Relaxed point defects in Fe3NiAl4 (Pmma)

Each is one defect in a periodic cell, named by the atoms that it adds and removes. Nearby atoms may have rearranged, and its site needn't be the most stable one. Unless it was free, the lattice is the bulk crystal's, which may come from another functional.

One Fe vacancy (Al96Fe71Ni24, net moment 1 μB), relaxed in r2SCAN:
191
Lattice="0 9.876 0 7.6975 -13.168 0 0 0 -30.8791" pbc="T T T"
Al 6.736 -11.522 -29.892
Al 6.737 -8.229 -29.891
Fe 4.811 -6.584 -29.922
Al 6.735 -4.939 -29.891
Fe 4.81 -3.293 -29.92
Al 2.886 -1.646 -29.892
Fe 0.962 0 -29.92
Fe 4.812 0.001 -29.92
Al 2.887 1.647 -29.891
Fe 0.962 3.292 -29.922
Al 2.885 4.937 -29.891
Fe 0.962 6.584 -29.922
Al 4.816 -8.226 -27.966
Al 4.806 -4.942 -27.966
Al 4.811 -1.646 -27.97
Al 0.963 1.649 -27.966
Al 0.962 4.938 -27.959
Al 0.961 8.227 -27.966
Fe 6.742 -9.873 -27.933
Fe 6.737 -6.585 -27.926
Fe 2.88 -3.295 -27.933
Fe 6.736 -3.294 -27.93
Fe 2.886 0.002 -27.93
Fe 2.884 3.293 -27.926
Ni 4.791 -3.299 -26.077
Ni 0.962 0 -26.051
Ni 4.831 0.007 -26.077
Al 6.735 -11.517 -26.041
Al 6.744 -8.229 -26.015
Ni 4.811 -6.584 -26.049
Al 6.732 -4.945 -26.037
Al 2.887 -1.651 -26.041
Al 2.89 1.653 -26.037
Ni 0.963 3.286 -26.041
Al 2.878 4.937 -26.015
Ni 0.961 6.59 -26.041
Fe 6.663 -3.296 -24.221
Fe 2.959 0.004 -24.221
Fe 6.756 -9.905 -24.149
Al 4.836 -8.222 -24.096
Fe 6.755 -6.552 -24.147
Al 4.786 -4.946 -24.096
Fe 2.866 -3.263 -24.149
Al 0.961 -1.56 -24.082
Al 4.811 -1.646 -24.104
Al 0.963 1.56 -24.082
Fe 2.867 3.26 -24.147
Al 0.962 4.938 -24.085
Al 6.744 -8.225 -22.202
Fe 4.811 -6.584 -22.15
Al 6.733 -4.85 -22.212
Fe 4.776 -3.286 -22.16
Al 6.743 -1.741 -22.212
Al 2.879 -1.551 -22.212
Fe 4.846 -0.006 -22.16
Al 2.889 1.558 -22.212
Al 2.877 4.933 -22.202
Fe 0.961 3.241 -22.134
Fe 0.963 6.635 -22.134
Ni 6.756 -9.921 -20.27
Al 4.84 -8.236 -20.292
Ni 6.744 -6.534 -20.275
Al 4.781 -4.932 -20.292
Ni 2.866 -3.247 -20.27
Al 4.811 -1.646 -20.29
Al 0.96 -1.529 -20.318
Al 0.964 1.529 -20.318
Ni 2.878 3.242 -20.275
Al 0.962 4.938 -20.295
Ni 6.673 -3.297 -20.217
Ni 2.949 0.005 -20.217
Al 6.746 -8.225 -18.37
Fe 4.811 -6.584 -18.399
Al 6.732 -4.934 -18.351
Fe 4.785 -3.292 -18.371
Fe 0.962 0 -18.37
Fe 4.837 0 -18.371
Al 2.89 1.642 -18.351
Fe 0.963 3.279 -18.408
Al 2.876 4.933 -18.37
Fe 0.962 6.597 -18.408
Al 6.74 -1.656 -18.347
Al 2.882 -1.636 -18.347
Fe 6.74 -9.874 -16.398
Al 4.818 -8.225 -16.43
Fe 6.737 -6.583 -16.402
Al 4.804 -4.943 -16.43
Fe 2.882 -3.294 -16.398
Fe 6.727 -3.295 -16.392
Al 0.961 -1.645 -16.43
Al 4.811 -1.646 -16.421
Fe 2.895 0.003 -16.392
Al 0.963 1.645 -16.43
Fe 2.885 3.291 -16.402
Al 0.962 4.938 -16.44
Al 6.736 -11.522 -14.451
Al 6.737 -8.229 -14.454
Fe 4.811 -6.584 -14.481
Al 6.735 -4.939 -14.452
Fe 4.809 -3.294 -14.479
Al 2.886 -1.646 -14.451
Fe 0.962 0 -14.482
Fe 4.812 0.002 -14.479
Al 2.887 1.647 -14.452
Fe 0.963 3.292 -14.484
Al 2.885 4.937 -14.454
Fe 0.962 6.584 -14.484
Fe 6.736 -9.876 -12.487
Al 4.812 -8.229 -12.527
Fe 6.736 -6.584 -12.487
Al 4.81 -4.939 -12.527
Fe 2.886 -3.292 -12.487
Fe 6.735 -3.292 -12.487
Al 0.962 -1.646 -12.528
Al 4.811 -1.646 -12.527
Fe 2.887 0 -12.487
Al 0.962 1.646 -12.528
Fe 2.886 3.292 -12.487
Al 0.962 4.938 -12.529
Al 6.736 -11.522 -10.59
Al 6.736 -8.23 -10.59
Ni 4.811 -6.584 -10.618
Al 2.886 -4.938 -10.59
Al 6.735 -4.938 -10.59
Ni 4.811 -3.292 -10.618
Al 2.886 -1.646 -10.59
Ni 0.962 0 -10.618
Ni 4.811 0 -10.618
Al 2.887 1.646 -10.59
Ni 0.962 3.292 -10.618
Ni 0.962 6.584 -10.618
Fe 6.735 -9.876 -8.728
Al 4.811 -8.23 -8.664
Fe 6.735 -6.584 -8.728
Al 4.811 -4.938 -8.664
Fe 2.886 -3.292 -8.728
Fe 6.735 -3.292 -8.729
Al 0.962 -1.646 -8.664
Al 4.811 -1.646 -8.664
Fe 2.887 0 -8.729
Al 0.962 1.646 -8.664
Fe 2.887 3.292 -8.728
Al 0.962 4.938 -8.664
Al 6.735 -11.522 -6.777
Al 6.735 -8.23 -6.777
Al 2.887 -4.938 -6.777
Al 6.735 -4.938 -6.777
Al 2.887 -1.646 -6.777
Al 2.887 1.646 -6.777
Fe 4.811 -6.584 -6.712
Fe 4.811 -3.292 -6.712
Fe 0.962 0 -6.712
Fe 4.811 0 -6.712
Fe 0.962 3.292 -6.712
Fe 0.962 6.584 -6.712
Al 4.811 -8.23 -4.851
Al 4.811 -4.938 -4.851
Al 0.962 -1.646 -4.851
Al 4.811 -1.646 -4.851
Al 0.962 1.646 -4.851
Al 0.962 4.938 -4.851
Ni 6.735 -9.876 -4.823
Ni 6.735 -6.584 -4.823
Ni 2.887 -3.292 -4.823
Ni 6.735 -3.292 -4.823
Ni 2.887 0 -4.823
Ni 2.887 3.292 -4.823
Fe 4.811 -6.584 -2.953
Fe 4.811 -3.292 -2.953
Fe 0.962 0 -2.953
Fe 4.811 0 -2.953
Fe 0.962 3.292 -2.954
Fe 0.962 6.584 -2.954
Al 6.735 -11.522 -2.913
Al 6.735 -8.23 -2.913
Al 2.887 -4.938 -2.913
Al 6.735 -4.938 -2.913
Al 2.887 -1.646 -2.913
Al 2.887 1.646 -2.913
Fe 6.735 -9.876 -0.959
Al 4.811 -8.23 -0.989
Fe 6.735 -6.584 -0.958
Al 4.811 -4.938 -0.989
Fe 2.887 -3.292 -0.959
Fe 6.736 -3.292 -0.959
Al 0.962 -1.646 -0.989
Al 4.811 -1.646 -0.988
Fe 2.886 0 -0.959
Al 0.963 1.646 -0.989
Fe 2.887 3.292 -0.958
Al 0.962 4.938 -0.989
